Computed properties of ScNi2Se3F (P-6m2)

ScNi2Se3F was modelled from ScZn2Te3F (P-6m2; itself a randomly generated crystal) by replacing Te by Se, then replacing Zn by Ni.

Method
We optimised the atoms and lattice with plane-wave PBEsol in VASP, keeping the symmetry. For comparison we relaxed it with the machine-learned potential PET-OMat-S.

Computing times, on virtual CPUs of a shared server
Method | k-points | One run
PBEsol (VASP) | 12×12×4 | 3.1 min on 1 CPU
PET-OMat-S | n/a | under 1 s on 1 CPU
One run is the wall time to compute the 7-atom cell from scratch, at fixed geometry with those k-points, plus any analysis of its bands, orbitals and charges, which differs between methods.

The density of states is a broadened average over interpolated bands, and can be 20% or more from the value at the Fermi level itself. The properties listed below are for a state with no moment on Ni.

Properties
Formation energy (eV/atom): PBEsol gives −1.152
Volume per atom (Å³): PBEsol gives 15.17, PET-OMat-S gives 17.04
Bulk modulus (GPa): PET-OMat-S gives 85
Density of states at E_F (states/eV per atom): PBEsol gives 0.55

It has no band gap in PBEsol, and the states at the Fermi level are mainly Ni d and Se p.

Stability
At 0 K, PET-OMat-S finds no imaginary vibration in a supercell of 28 atoms.

Structure
data_ScNi2Se3F
_symmetry_space_group_name_H-M 'P-6m2'
_symmetry_Int_Tables_number 187
_cell_length_a 3.658
_cell_length_b 3.658
_cell_length_c 9.162
_cell_angle_alpha 90
_cell_angle_beta 90
_cell_angle_gamma 120
loop_
_atom_site_label
_atom_site_fract_x
_atom_site_fract_y
_atom_site_fract_z
F1 0 0 0.5
Sc1 0.6667 0.3333 0.5
Ni1 0 0 0.1404
Se1 0.3333 0.6667 0.2768
Se2 0.6667 0.3333 0